Relaxed crystal structures

NaScTiO4 (Pnma), relaxed in r2SCAN:
{"group": "Pnma", "cell": {"a": 9.208, "b": 3.033, "c": 11.029}, "sites": [["Na", "4c", 0.2478, 0.25, 0.151], ["Sc", "4c", 0.0727, 0.25, 0.3922], ["Ti", "4c", 0.0772, 0.25, 0.8931], ["O", "4c", 0.0732, 0.25, 0.5791], ["O", "4c", 0.2727, 0.25, 0.8438], ["O", "4c", 0.3865, 0.25, 0.5122], ["O", "4c", 0.4893, 0.25, 0.2956]]}

LaCdScO4 (Pnma), relaxed in r2SCAN:
{"group": "Pnma", "cell": {"a": 9.781, "b": 3.304, "c": 11.524}, "sites": [["La", "4c", 0.2528, 0.25, 0.1527], ["Cd", "4c", 0.0842, 0.25, 0.3914], ["Sc", "4c", 0.0713, 0.25, 0.8911], ["O", "4c", 0.0902, 0.25, 0.5837], ["O", "4c", 0.2664, 0.25, 0.8161], ["O", "4c", 0.3789, 0.25, 0.5213], ["O", "4c", 0.4904, 0.25, 0.2964]]}

RaSc2O4 (Pnma), relaxed in r2SCAN:
{"group": "Pnma", "cell": {"a": 10.253, "b": 3.273, "c": 11.602}, "sites": [["Ra", "4c", 0.2463, 0.25, 0.1539], ["Sc", "4c", 0.0706, 0.25, 0.3948], ["Sc", "4c", 0.0751, 0.25, 0.8962], ["O", "4c", 0.0627, 0.25, 0.572], ["O", "4c", 0.2926, 0.25, 0.8622], ["O", "4c", 0.3954, 0.25, 0.5154], ["O", "4c", 0.4791, 0.25, 0.2842]]}

AgScHfO4 (Pnma), relaxed in r2SCAN:
{"group": "Pnma", "cell": {"a": 9.557, "b": 3.192, "c": 11.375}, "sites": [["Ag", "4c", 0.2501, 0.25, 0.148], ["Sc", "4c", 0.0677, 0.25, 0.3926], ["Hf", "4c", 0.0816, 0.25, 0.8885], ["O", "4c", 0.0698, 0.25, 0.5754], ["O", "4c", 0.2876, 0.25, 0.8529], ["O", "4c", 0.3902, 0.25, 0.5092], ["O", "4c", 0.4881, 0.25, 0.2874]]}

CdSc2O4 (Cmcm), relaxed in r2SCAN:
{"group": "Cmcm", "cell": {"a": 3.089, "b": 10.176, "c": 10.458}, "sites": [["Cd", "4c", 0, 0.117, 0.25], ["Sc", "8f", 0, 0.3682, 0.0737], ["O", "4a", 0, 0, 0], ["O", "4c", 0, 0.4554, 0.25], ["O", "8f", 0, 0.2649, 0.6094]]}

CdSc2O4 (Pnma), relaxed in r2SCAN:
{"group": "Pnma", "cell": {"a": 10.307, "b": 3.111, "c": 10.233}, "sites": [["Cd", "4c", 0.1315, 0.25, 0.4176], ["Sc", "4c", 0.357, 0.25, 0.2137], ["Sc", "4c", 0.3922, 0.25, 0.5865], ["O", "4c", 0.2766, 0.25, 0.7612], ["O", "4c", 0.472, 0.25, 0.3862], ["O", "4c", 0.2377, 0.25, 0.0406], ["O", "4c", 0.0355, 0.25, 0.6289]]}

Cd2HfO4 (Pnma), relaxed in r2SCAN:
{"group": "Pnma", "cell": {"a": 10.627, "b": 3.158, "c": 10.735}, "sites": [["Cd", "4c", 0.1405, 0.25, 0.4187], ["Hf", "4c", 0.3708, 0.25, 0.2156], ["Cd", "4c", 0.3881, 0.25, 0.5783], ["O", "4c", 0.2473, 0.25, 0.7677], ["O", "4c", 0.4709, 0.25, 0.3741], ["O", "4c", 0.2698, 0.25, 0.0425], ["O", "4c", 0.0201, 0.25, 0.6354]]}

CdScInO4 (Pnma), relaxed in r2SCAN:
{"group": "Pnma", "cell": {"a": 10.481, "b": 3.137, "c": 10.338}, "sites": [["Cd", "4c", 0.1307, 0.25, 0.419], ["In", "4c", 0.3559, 0.25, 0.2154], ["Sc", "4c", 0.3919, 0.25, 0.583], ["O", "4c", 0.2839, 0.25, 0.7619], ["O", "4c", 0.4746, 0.25, 0.3882], ["O", "4c", 0.2338, 0.25, 0.0364], ["O", "4c", 0.0353, 0.25, 0.6231]]}

CdSc2O4 (Pnma), relaxed in HSEsol:
{"group": "Pnma", "cell": {"a": 9.363, "b": 3.102, "c": 10.936}, "sites": [["Cd", "4c", 0.2452, 0.25, 0.1497], ["Sc", "4c", 0.0668, 0.25, 0.3838], ["Sc", "4c", 0.0842, 0.25, 0.8929], ["O", "4c", 0.0815, 0.25, 0.5742], ["O", "4c", 0.2953, 0.25, 0.8272], ["O", "4c", 0.3773, 0.25, 0.5251], ["O", "4c", 0.4723, 0.25, 0.2844]]}

LiLuTiO4 (Pnma), relaxed in r2SCAN:
{"group": "Pnma", "cell": {"a": 10.004, "b": 2.986, "c": 10.016}, "sites": [["Lu", "4c", 0.1176, 0.25, 0.4016], ["Li", "4c", 0.348, 0.25, 0.1885], ["Ti", "4c", 0.3868, 0.25, 0.5809], ["O", "4c", 0.3049, 0.25, 0.7429], ["O", "4c", 0.4931, 0.25, 0.3896], ["O", "4c", 0.2327, 0.25, 0.0097], ["O", "4c", 0.0373, 0.25, 0.6099]]}

YCdScO4 (Pnma), relaxed in r2SCAN:
{"group": "Pnma", "cell": {"a": 10.627, "b": 3.152, "c": 10.47}, "sites": [["Y", "4c", 0.1274, 0.25, 0.41], ["Cd", "4c", 0.3562, 0.25, 0.2185], ["Sc", "4c", 0.3911, 0.25, 0.5773], ["O", "4c", 0.3021, 0.25, 0.7587], ["O", "4c", 0.4855, 0.25, 0.3901], ["O", "4c", 0.2403, 0.25, 0.0179], ["O", "4c", 0.0277, 0.25, 0.6068]]}

Sc2SnO4 (Pnma), relaxed in r2SCAN:
{"group": "Pnma", "cell": {"a": 10.034, "b": 3.187, "c": 11.245}, "sites": [["Sn", "4c", 0.2546, 0.25, 0.105], ["Sc", "4c", 0.0742, 0.25, 0.3842], ["Sc", "4c", 0.0718, 0.25, 0.8839], ["O", "4c", 0.0714, 0.25, 0.5733], ["O", "4c", 0.2897, 0.25, 0.9019], ["O", "4c", 0.3921, 0.25, 0.5202], ["O", "4c", 0.4841, 0.25, 0.2818]]}
